Relaxed structures from a DFT study of interstitial H near the interface of amorphous Al2O3 on amorphous InGa3Zn2O8

They can include metastable forms and reference structures, such as a clean host or a free molecule. Learned potentials proposed many of the starting structures, and made any amorphous part.

A periodic cell (Al52Ga30HIn10O158Zn20, net moment 1 μB), relaxed in HSE06:
271
Lattice="11 0 0 0 11 0 0 0 25.3497" pbc="T T T"
Ga 8.354 3.945 0.206
O 7.849 9.368 0.192
O 0.262 9.901 0.26
In 2.518 3.902 0.4
O 5.573 7.197 0.63
Zn 7.521 0.315 0.695
Zn 3.57 0.667 0.669
Ga 5.527 5.251 0.945
Ga 9.565 9.091 0.901
Ga 3.448 7.348 0.971
O 3.672 5.473 1.098
O 8.936 5.505 1.098
O 5.774 3.197 1.184
In 10.969 6.2 1.216
O 1.511 7.72 1.154
O 8.971 2.863 1.571
Zn 10.918 2.873 1.64
O 0.315 0.985 1.736
O 2.95 2.294 1.652
O 3.264 10.089 1.719
Zn 1.41 9.697 1.882
O 8.954 10.552 2.106
O 6.254 0.367 2.183
O 0.729 4.483 2.3
O 9.852 7.808 2.294
Ga 6.023 2.115 2.609
Zn 8.272 6.404 2.723
O 5.97 5.54 2.775
O 3.933 7.801 2.756
Ga 10.241 0.392 3.138
O 7.232 7.998 3.076
Zn 8.707 3.642 3.276
Ga 2.805 2.02 3.441
Ga 5.606 7.302 3.394
Ga 3.836 9.853 3.433
In 7.263 10.009 3.441
O 0.342 9.846 3.579
O 4.622 2.562 3.837
O 7.256 2.476 3.928
Zn 4.745 4.605 3.903
O 0.9 6.741 3.856
Ga 10.665 8.09 3.941
Ga 1.215 4.823 4.04
O 2.873 0.348 4.106
O 9.948 1.875 4.266
O 8.689 5.245 4.264
Zn 2.756 7.133 4.27
O 5.406 9.678 4.354
O 1.717 2.952 4.544
O 3.047 5.217 4.609
O 8.619 10.694 4.889
O 2.944 8.898 5.01
Zn 1.594 10.333 5.083
Ga 8.249 1.526 5.213
O 5.155 7.168 5.213
Ga 5.433 2.46 5.547
O 5.863 4.269 5.612
O 9.991 8.035 5.624
O 0.448 4.707 5.769
Zn 10.652 2.909 5.857
O 6.574 1.118 6.042
Ga 4.603 8.82 5.965
In 7.795 4.961 6.142
O 8.673 2.878 6.519
In 2.383 3.889 6.471
Zn 4.782 5.815 6.511
Zn 10.691 6.339 6.555
O 3.995 2.458 6.713
In 9.055 9.589 6.655
O 0.581 10.34 6.673
O 4.52 10.421 6.969
O 7.047 9.159 7.188
O 0.93 2.493 7.42
Ga 6.292 10.829 7.373
O 9.125 5.732 7.466
O 1.192 7.101 7.526
Zn 1.552 0.644 7.694
O 3.453 5.134 7.706
O 6.302 5.872 7.763
O 4.208 8.014 7.785
Ga 0.821 8.819 7.763
O 8.785 0.287 8.007
Ga 4.413 1.958 8.421
In 8.032 2.253 8.546
O 10.083 9.008 8.527
Ga 3.856 9.771 8.64
O 6.112 1.224 8.665
Zn 2.77 6.7 8.688
In 6.158 7.814 8.751
O 3.142 0.751 8.866
O 2.041 9.515 8.896
Ga 0.383 2.718 9.196
Ga 5.55 4.825 9.15
Zn 8.843 5.112 9.235
O 7.182 4.006 9.55
O 9.676 3.21 9.559
O 4.465 3.329 9.642
O 5.481 9.722 9.581
O 0.244 0.861 9.684
Ga 9.623 10.848 9.655
O 1.573 3.929 9.92
Ga 9.52 7.956 9.937
O 4.887 6.32 10.033
O 7.771 7.461 9.977
Zn 1.92 0.033 10.329
O 9.989 6.262 10.446
Zn 6.319 0.229 10.52
O 8.255 0.937 10.525
O 2.057 6.9 10.647
Ga 3.076 3.344 10.858
O 9.84 9.48 11.03
In 0.683 5.393 11.218
O 2.972 9.777 11.317
H 7.42 4.213 11.435
O 2.467 1.719 11.532
In 9.286 2.366 11.687
Zn 7.87 6.529 11.724
Ga 4.452 6.381 11.817
Ga 2.186 8.268 11.903
O 5.368 0.986 12.052
O 10.856 3.598 12.121
O 8.079 4.498 12.102
O 3.612 4.652 12.064
Zn 3.747 0.08 12.498
O 6.096 6.934 12.47
O 10.392 0.959 12.883
Ga 1.176 1.427 12.864
Ga 9.897 9.137 12.877
O 3.498 7.479 13.004
O 8.52 7.884 13.036
O 0.645 8.324 13.031
O 0.694 5.634 13.322
Ga 6.23 1.782 13.42
O 8.087 2.087 13.568
Ga 6.754 8.266 13.61
O 2.091 10.989 13.562
O 6.035 3.606 13.665
Zn 4.162 4.111 13.789
O 6.567 10.057 13.837
Al 7.821 4.045 13.872
Al 0.155 4.053 13.866
O 1.372 2.768 14.031
Al 0.739 7.056 14.3
O 9.727 10.002 14.5
Ga 9.492 0.902 14.638
O 9.518 4.028 14.591
O 7.508 5.584 14.801
Al 3.774 7.499 14.848
O 4.236 5.7 15.019
O 5.55 1.357 15.142
O 5.807 7.609 15.143
O 3.465 9.279 15.157
Al 2.11 10.442 15.211
O 2.128 6.811 15.3
O 10.368 7.259 15.355
Al 6.492 10.837 15.383
O 3.331 3.428 15.515
Al 5.898 5.795 15.654
Al 8.8 6.479 15.733
Al 1.516 2.516 15.816
O 0.848 4.292 15.836
O 8.086 0.395 15.932
O 10.577 1.919 15.887
Al 2.56 5.127 15.855
Al 10.011 8.966 15.986
O 0.744 9.631 16.049
O 2.337 0.966 16.058
O 8.318 8.194 16.121
Al 4.83 2.693 16.184
Al 9.855 3.567 16.389
O 5.865 4.121 16.486
O 5.803 9.779 16.578
Al 6.662 8.198 16.787
Al 4.146 9.317 16.82
O 9.053 5.179 16.939
O 8.162 2.876 16.969
O 4.12 7.603 17.054
O 6.757 6.353 17.2
Al 7.382 4.427 17.375
Al 8.04 1.217 17.507
O 2.645 5.28 17.602
O 2.949 10.201 17.623
O 4.399 1.939 17.673
O 1.637 2.582 17.765
Al 1.217 9.618 17.783
Al 2.77 1.031 17.916
O 10.28 9.119 18.094
O 10.423 3.481 18.192
Al 2.925 6.946 18.155
O 1.486 7.954 18.249
O 6.628 0.603 18.359
Al 1.281 4.333 18.361
O 9.473 0.834 18.463
Al 0.026 1.814 18.519
O 6.945 8.506 18.515
O 0.99 0.221 18.569
O 0.219 5.733 18.592
Al 9.565 5.06 18.958
Al 7.348 6.806 18.97
Al 10.843 7.433 18.967
O 7.606 4.776 19.097
O 9.094 6.858 19.094
Al 5.231 1.526 19.216
Al 9.572 10.274 19.326
Al 6.463 10.006 19.474
O 4.757 9.348 19.569
O 3.475 0.928 19.664
O 3.547 6.773 19.775
O 6.059 2.882 20.136
O 1.971 4.25 20.079
O 6.042 6.418 20.108
O 0.572 1.909 20.231
O 8.091 10.153 20.215
Al 1.088 0.163 20.463
Al 6.222 4.673 20.536
O 5.776 0.433 20.632
Al 4.976 7.83 20.58
O 2.179 9.742 20.573
O 9.883 4.694 20.676
O 0.277 7.487 20.683
Al 3.861 10.454 20.664
Al 3.034 5.487 20.839
O 10.551 10.323 20.753
Al 1.393 3.03 21.247
O 4.452 4.567 21.381
O 6.357 8.699 21.411
Al 6.666 1.782 21.485
Al 0.141 5.818 21.545
Al 1.812 8.158 21.524
O 3.688 8.233 21.845
O 1.899 6.261 21.933
Al 7.723 9.615 21.865
O 8.338 2.35 21.955
O 7.269 4.867 22.027
Al 8.95 4.207 22.132
O 1.09 0.418 22.255
O 2.764 2.44 22.25
O 0.511 3.992 22.391
O 3.984 10.932 22.47
Al 10.717 10.19 22.575
Al 4.216 3.362 22.652
O 9.188 9.065 22.694
O 7.194 0.129 22.817
O 5.699 2.423 22.838
O 9.864 6.027 22.764
Al 2.557 0.817 23.037
O 0.905 8.843 23.022
O 5.088 6.423 23.322
Al 6.643 5.773 23.422
Al 8.538 1.4 23.462
Al 9.327 7.479 23.525
Al 4.281 7.926 23.452
Al 5.456 10.836 23.491
O 10.023 0.485 23.854
O 9.315 3.742 23.921
O 7.646 7.131 23.982
Al 0.08 3.963 24.061
O 5.485 9.154 24.051
O 4.103 3.48 24.405
O 2.964 8.039 24.612
O 2.136 0.542 24.685
Al 5.75 2.585 24.767
O 6.683 4.607 24.814
Al 1.128 8.403 24.766
O 5.158 0.854 24.895
O 7.564 1.912 24.854
O 0.959 5.15 24.993
O 10.339 7.715 24.961
Al 6.643 8.205 25.015
O 0.555 2.588 25.054
Al 0.43 0.751 25.218

A periodic cell (Al104Ga60HIn20O316Zn40, charge +1), relaxed in HSE06:
541
Lattice="11 11 0 -11 11 0 0 0 25.3497" pbc="T T T"
Ga -2.634 3.94 0.224
O -3.14 9.365 0.226
O 7.859 9.359 0.22
Ga -2.636 14.917 0.206
O 0.271 9.901 0.281
O 0.27 20.901 0.274
In 2.527 3.901 0.395
In 2.535 14.897 0.398
O -5.387 7.2 0.72
O 5.607 7.193 0.707
Zn -3.472 11.308 0.693
Zn 7.514 11.297 0.69
Zn -7.42 11.685 0.664
Zn 3.582 11.678 0.669
Ga -1.423 9.085 0.924
Ga -5.461 16.241 0.94
Ga 5.54 16.244 0.945
Ga -1.422 20.083 0.918
Ga 3.439 7.334 0.984
Ga 3.433 18.335 0.98
O -2.06 5.495 1.147
O 3.682 5.464 1.125
O -2.055 16.473 1.129
O 3.684 16.468 1.116
In -0.032 6.193 1.227
O 1.51 7.717 1.179
O -5.213 14.188 1.194
O 5.785 14.183 1.199
In -0.029 17.186 1.213
O 1.506 18.713 1.168
O -2.025 2.863 1.603
O -2.013 13.838 1.582
Zn -0.061 13.882 1.647
O 0.335 0.998 1.732
Zn -0.075 2.887 1.653
O 3.278 10.118 1.748
O 0.338 11.993 1.745
O -8.037 13.31 1.667
O 2.961 13.303 1.672
O -7.732 10.136 1.75
Zn -9.57 9.686 1.883
Zn 1.433 9.693 1.889
O -2.026 10.541 2.146
O 8.975 10.536 2.142
O -4.717 11.363 2.194
O 6.276 11.351 2.197
O 0.727 4.493 2.347
O -1.13 7.8 2.327
O 0.727 15.491 2.342
O -1.125 18.791 2.315
Ga -4.96 13.105 2.613
Ga 6.042 13.096 2.615
O -7.083 7.825 2.749
Zn -2.7 17.416 2.73
O -5.021 5.518 2.785
Zn -2.704 6.412 2.772
O 3.931 7.81 2.762
O -5.017 16.512 2.782
O -3.757 8 3.122
O 7.249 7.997 3.095
Ga -0.722 11.389 3.138
Ga 10.284 11.387 3.125
Zn -2.31 14.658 3.249
Zn -2.326 3.669 3.284
Ga -5.399 7.297 3.308
Ga 5.616 7.288 3.322
Ga -8.19 13.025 3.448
Ga -7.167 9.894 3.459
Ga 3.855 9.885 3.455
In -3.722 10.009 3.466
In 7.291 10.004 3.466
Ga 2.82 13.022 3.456
O 0.369 9.846 3.598
O 0.364 20.839 3.587
O 0.938 6.741 3.909
O -3.728 13.461 3.947
O 4.647 13.544 3.858
O -6.358 13.55 3.852
Zn -6.251 15.584 3.888
Zn 4.769 15.577 3.904
O 0.954 17.744 3.908
Ga -0.302 8.091 3.961
O 7.27 13.441 3.951
Ga -0.298 19.081 3.954
Ga 1.246 4.834 4.08
O -8.148 11.373 4.148
O 2.873 11.361 4.142
Ga 1.251 15.836 4.072
O -1.002 1.826 4.29
O -2.313 5.236 4.312
Zn 2.79 7.148 4.293
O -1.018 12.84 4.304
O -2.287 16.234 4.264
Zn 2.809 18.148 4.306
O 5.424 9.748 4.383
O -5.592 9.768 4.381
O 1.756 2.976 4.57
O 1.745 13.959 4.572
O 3.099 5.227 4.69
O 3.094 16.209 4.669
O -2.387 10.676 4.949
O -8.052 8.935 5.024
O 2.97 8.917 5.023
O 8.606 10.666 4.965
O -5.892 7.23 5.14
Zn -9.421 10.344 5.116
Zn 1.605 10.331 5.113
O 5.188 7.212 5.165
Ga -2.719 12.514 5.22
Ga 8.299 12.51 5.22
Ga -5.528 13.457 5.548
O -0.969 8.037 5.643
Ga 5.478 13.451 5.561
O -5.104 15.269 5.606
O 5.897 15.26 5.624
O -0.986 19.011 5.628
O 0.514 4.704 5.828
Zn -0.284 13.901 5.843
O 0.507 15.702 5.815
Zn -0.307 2.909 5.865
Ga 4.633 8.843 5.959
Ga -6.387 8.872 5.959
O -4.38 12.149 6.109
O 6.639 12.158 6.136
In -3.189 15.965 6.123
In -3.201 4.974 6.212
Zn 4.805 5.859 6.419
Zn 4.804 16.868 6.406
O -2.248 2.851 6.507
In 2.422 3.876 6.514
O -2.293 13.866 6.533
In 2.441 14.88 6.504
Zn -0.266 6.343 6.588
Zn -0.265 17.342 6.573
In -1.912 9.566 6.697
In 9.118 9.571 6.709
O 0.598 10.325 6.707
O 4.038 13.446 6.734
O -6.949 13.494 6.743
O 0.552 21.291 6.698
O 4.556 10.424 6.99
O -6.464 10.468 6.983
O -3.925 9.181 7.217
O 7.099 9.152 7.246
Ga -4.698 10.83 7.414
Ga 6.323 10.806 7.398
O 0.953 13.495 7.445
O -1.857 16.709 7.433
O 0.96 2.478 7.454
O -1.829 5.739 7.471
O 1.293 7.094 7.487
O 1.306 18.058 7.501
O -4.701 6.023 7.651
Zn 1.532 11.638 7.74
O 3.622 16.1 7.731
O -4.709 16.875 7.734
O 3.587 5.128 7.759
O 4.253 8.018 7.77
O -6.785 8.07 7.787
Ga 0.843 8.79 7.789
Zn -9.535 11.592 7.788
Ga 0.847 19.753 7.788
O -2.154 11.253 8.078
O 8.841 11.252 8.107
Ga -6.572 12.936 8.439
Ga 4.443 12.923 8.442
O -0.895 8.91 8.509
In -2.904 13.206 8.507
In 8.034 13.22 8.494
O -0.893 19.839 8.481
Ga -7.145 9.804 8.649
Zn 2.811 6.763 8.73
Ga 3.883 9.764 8.657
O 6.119 12.163 8.71
O -4.848 12.262 8.686
Zn 2.876 17.705 8.706
In -4.829 7.834 8.767
In 6.188 7.801 8.781
O 2.068 9.485 8.923
O -8.972 9.556 8.895
O 3.154 11.725 8.866
O -7.848 11.75 8.884
Ga 5.437 15.84 8.939
O -3.887 3.997 9.046
Ga -5.759 15.895 8.965
Ga 0.365 2.753 9.22
Zn -2.227 5.127 9.237
Ga 0.371 13.753 9.216
Zn -2.127 16.224 9.236
O -3.919 15.062 9.45
O -1.353 3.226 9.542
O -1.355 14.271 9.51
O 5.497 9.689 9.626
O -5.483 9.776 9.557
O 4.478 14.302 9.646
O 0.258 0.883 9.7
O 0.255 11.886 9.692
O -6.541 14.312 9.661
Ga -1.38 10.911 9.766
Ga 9.586 10.971 9.813
O 1.589 3.964 9.872
Ga -1.515 7.925 9.939
O 1.6 14.954 9.866
O -3.191 18.261 9.949
O -6.14 6.306 9.963
O 4.799 6.364 10.002
O -3.239 7.353 9.981
Ga -1.492 18.943 9.956
Zn 1.945 11.044 10.348
O -0.967 6.244 10.373
Zn -9.062 11.06 10.371
H -3.884 14.934 10.417
O -0.893 17.277 10.407
O -2.75 12.044 10.537
Zn 6.295 11.249 10.571
Zn -4.688 11.273 10.561
O 8.215 12.038 10.579
O 2.135 17.921 10.648
O 2.051 6.92 10.655
Ga 3.083 14.337 10.838
Ga 3.049 3.353 10.862
O -1.217 9.486 11.012
O -1.222 20.502 11.006
In 0.686 5.406 11.222
In 0.766 16.41 11.226
O -7.991 9.798 11.32
O 2.982 9.79 11.344
O -8.556 12.742 11.526
O 2.446 12.732 11.507
In -1.841 2.613 11.701
Zn -3.173 6.321 11.746
In -1.787 13.554 11.727
Ga 4.432 6.382 11.813
Zn -3.145 17.328 11.771
Ga 4.428 17.369 11.765
Ga 2.183 8.283 11.917
Ga 2.213 19.293 11.913
O 3.56 15.661 12.045
O -0.025 3.559 12.089
O -2.816 4.461 12.147
O 3.59 4.66 12.054
O -5.66 12.024 12.065
O 5.332 12.014 12.08
O -0.034 14.583 12.077
O -2.898 15.398 12.073
O -4.933 6.92 12.415
O 6.087 6.917 12.421
Zn -7.299 11.138 12.536
Zn 3.712 11.111 12.546
O -0.697 1.055 12.823
Ga 1.081 1.515 12.819
O -0.667 12.043 12.834
Ga 1.117 12.495 12.821
Ga -1.146 9.101 12.87
Ga -1.133 20.117 12.865
O 3.49 7.478 13.004
O -2.505 7.848 12.974
O 0.624 8.328 13.015
O 3.5 18.472 12.994
O -2.493 18.854 12.96
O 0.636 19.333 12.993
O 0.669 5.652 13.319
O 0.689 16.654 13.314
Ga -4.792 12.83 13.434
Ga 6.202 12.854 13.427
O -9.002 11.039 13.517
O 2.014 11.033 13.534
Ga -4.26 8.241 13.556
Ga 6.75 8.246 13.563
O -2.946 13.082 13.607
O 8.045 13.104 13.623
O -4.994 14.64 13.694
O 6.004 14.661 13.698
Al -3.167 4.096 13.84
O -4.432 10.038 13.8
O 6.573 10.036 13.801
Zn -6.868 15.122 13.792
Al -3.177 15.079 13.814
Zn 4.133 15.139 13.78
Al 0.159 4.065 13.864
Al 0.169 15.068 13.857
O 1.382 2.788 14.043
O 1.387 13.788 14.03
Al 0.723 7.068 14.302
Al 0.732 18.077 14.288
O -1.278 10.02 14.458
O 9.724 10.027 14.453
O -1.463 4.027 14.605
Ga -1.534 11.931 14.599
Ga 9.453 11.947 14.587
O -1.469 15.023 14.567
O -3.49 5.61 14.805
Al -7.233 7.506 14.838
O -3.487 16.608 14.771
Al 3.762 7.505 14.852
O 4.224 5.707 15.021
O 4.22 16.709 15.025
O -5.209 7.614 15.109
O 5.794 7.612 15.106
O -7.579 9.308 15.106
O 3.422 9.304 15.116
O -5.463 12.35 15.136
O 5.532 12.359 15.132
Al -8.944 10.472 15.161
Al 2.06 10.469 15.176
O 2.115 6.816 15.293
O -0.649 7.286 15.348
Al -4.501 10.832 15.342
Al 6.494 10.842 15.337
O 2.117 17.826 15.289
O -0.649 18.289 15.325
O 3.331 3.434 15.522
O 3.323 14.439 15.52
Al -5.107 5.793 15.639
Al -5.1 16.791 15.626
Al -2.211 6.497 15.744
Al -2.21 17.496 15.723
Al 1.51 2.517 15.822
Al 1.52 13.523 15.813
O 0.845 15.302 15.839
O -0.43 1.915 15.877
O 0.856 4.3 15.862
Al 2.558 5.134 15.865
O -2.911 11.38 15.921
O 8.085 11.383 15.918
O -0.427 12.918 15.867
Al 2.554 16.141 15.858
Al -1.014 8.996 15.965
O 0.719 9.656 16.044
O -8.666 11.962 16.049
Al -1.012 19.998 15.955
O 0.721 20.653 16.036
O -2.699 8.22 16.106
O 2.335 11.966 16.053
O -2.697 19.218 16.089
Al -6.166 13.701 16.178
Al 4.828 13.705 16.177
Al -1.144 3.57 16.386
Al -1.139 14.573 16.369
O -5.218 9.796 16.544
O 5.785 9.797 16.538
O -5.13 15.129 16.48
O 5.86 15.131 16.493
Al 6.641 8.212 16.749
Al -4.364 8.211 16.758
Al -6.883 9.352 16.756
Al 4.122 9.352 16.764
O -1.95 5.188 16.942
O -1.946 16.187 16.916
O -2.836 2.88 16.968
O -6.896 7.639 17.019
O 4.104 7.636 17.017
O -2.831 13.878 16.956
O -4.252 6.374 17.187
O -4.242 17.371 17.17
Al -3.618 4.43 17.371
Al -3.61 15.428 17.36
Al -2.948 12.22 17.484
Al 8.05 12.218 17.483
O 2.65 5.3 17.609
O -8.045 10.204 17.64
O 2.955 10.206 17.64
O 2.643 16.303 17.602
O -6.601 12.95 17.67
O 4.398 12.953 17.671
O 1.636 2.579 17.767
Al 1.209 9.631 17.776
O 1.635 13.586 17.763
Al 1.209 20.63 17.769
Al -8.228 12.034 17.914
Al 2.772 12.037 17.915
Al 2.932 6.971 18.149
O -0.723 9.131 18.103
Al 2.933 17.973 18.148
O -0.724 20.129 18.095
O -0.578 3.486 18.194
O 1.484 7.967 18.241
O -0.58 14.487 18.185
O 1.482 18.966 18.238
O -4.37 11.623 18.339
O 6.628 11.62 18.338
Al 1.278 4.342 18.35
Al 1.283 15.343 18.356
Al 0.023 1.817 18.527
O -4.068 8.532 18.485
O 6.933 8.529 18.476
O -1.536 11.834 18.476
O 9.462 11.832 18.475
Al 0.023 12.821 18.526
O 0.217 5.742 18.601
O -10.01 11.224 18.575
O 0.993 11.229 18.576
O 0.218 16.74 18.599
Al -3.658 6.833 18.947
Al -3.656 17.829 18.936
Al -1.441 5.073 18.955
Al -0.158 7.447 18.961
Al -1.438 16.069 18.951
Al -0.158 18.446 18.957
O -3.399 4.79 19.092
O -1.911 6.875 19.084
O -3.393 15.788 19.08
O -1.909 17.871 19.074
Al -5.77 12.556 19.216
Al 5.23 12.556 19.216
Al -1.443 10.269 19.338
Al 9.558 10.266 19.334
Al -4.53 10.062 19.4
Al 6.47 10.059 19.396
O -6.196 9.364 19.633
O 4.804 9.362 19.628
O -7.511 11.941 19.666
O 3.489 11.942 19.667
O 3.553 6.797 19.771
O 3.553 17.796 19.77
O 1.976 4.253 20.072
O -4.949 6.442 20.103
O 6.052 6.439 20.091
O -4.944 13.914 20.133
O 6.055 13.912 20.139
O 1.984 15.253 20.073
O 0.573 1.909 20.239
O -2.935 10.102 20.219
O 8.065 10.097 20.213
O 0.576 12.914 20.238
Al -9.917 11.162 20.468
Al 1.084 11.166 20.47
Al -4.768 15.701 20.527
Al 6.235 15.701 20.533
Al -6.003 7.842 20.621
Al 4.996 7.839 20.618
O -8.807 9.75 20.589
O 2.192 9.752 20.589
O -5.196 11.466 20.626
O 5.804 11.463 20.625
O -1.127 4.711 20.679
O 0.274 7.509 20.68
Al -7.13 10.476 20.67
Al 3.871 10.475 20.67
O -1.124 15.707 20.674
O 0.273 18.507 20.677
Al 3.032 5.501 20.823
O -0.461 10.339 20.765
Al 3.036 16.503 20.826
O -0.462 21.334 20.762
Al 1.396 3.039 21.245
Al 1.403 14.039 21.245
O 4.456 4.601 21.391
O 4.458 15.602 21.399
Al 0.132 5.837 21.532
Al 1.816 8.159 21.529
Al -4.336 12.819 21.481
Al 6.666 12.815 21.484
Al 0.133 16.835 21.53
Al 1.816 19.158 21.527
O -4.658 8.621 21.572
O 6.343 8.616 21.566
O 1.888 6.259 21.922
O -7.317 8.204 21.872
O 3.682 8.207 21.871
Al -3.294 9.588 21.88
Al 7.705 9.585 21.875
O 1.888 17.261 21.921
O -3.728 4.882 22.038
O -2.661 13.352 21.969
O 8.34 13.353 21.976
O -3.728 15.881 22.029
Al -2.042 4.22 22.146
Al -2.041 15.219 22.139
O -9.906 11.414 22.264
O 1.095 11.417 22.266
O 2.774 13.449 22.256
O -8.23 13.451 22.253
O 0.5 3.988 22.393
O 0.508 14.99 22.389
O -6.999 10.936 22.477
O 4.001 10.935 22.477
Al -0.282 10.187 22.581
Al -0.284 21.186 22.579
O -1.811 9.066 22.708
Al -6.781 14.384 22.654
Al 4.224 14.381 22.658
O -1.813 20.065 22.706
O -1.127 6.041 22.77
O -3.802 11.111 22.842
O 7.197 11.108 22.839
O -5.293 13.448 22.842
O 5.709 13.443 22.847
O -1.131 17.038 22.763
O 0.906 8.841 23.035
Al -8.435 11.824 23.035
Al 2.566 11.822 23.038
O 0.904 19.839 23.03
Al -4.346 5.777 23.443
O -5.911 6.414 23.436
O 5.087 6.41 23.423
Al -4.348 16.774 23.436
Al -1.67 7.485 23.54
Al -6.709 7.929 23.474
Al 4.288 7.924 23.473
Al -5.535 10.819 23.509
Al 5.465 10.817 23.508
Al -2.47 12.37 23.457
Al 8.527 12.368 23.462
Al -1.672 18.482 23.534
O -1.68 3.778 23.943
O -0.972 11.481 23.868
O 10.029 11.482 23.866
O -1.674 14.767 23.931
O -3.341 7.123 24.026
O -3.343 18.119 24.021
Al 0.085 3.974 24.064
O -5.534 9.157 24.127
O 5.465 9.153 24.122
Al 0.091 14.964 24.059
O -6.89 14.486 24.413
O 4.114 14.48 24.417
O -8.036 8.039 24.633
O 2.963 8.031 24.635
O 2.148 11.549 24.691
O -8.854 11.556 24.687
O -4.305 4.597 24.833
Al 1.129 8.4 24.777
Al -5.237 13.593 24.762
Al 5.767 13.586 24.769
O -4.307 15.591 24.823
Al 1.127 19.402 24.771
O -5.827 11.863 24.901
O 5.175 11.856 24.904
O -3.419 12.915 24.86
O 7.582 12.907 24.866
O 0.968 5.154 25.011
O -0.659 7.714 24.984
Al -4.351 8.198 25.05
Al 6.647 8.194 25.044
O 0.974 16.143 25.006
O -0.66 18.71 24.977
O 0.559 2.601 25.066
O 0.563 13.592 25.064
Al 0.436 0.757 25.215
Al 0.438 11.752 25.219
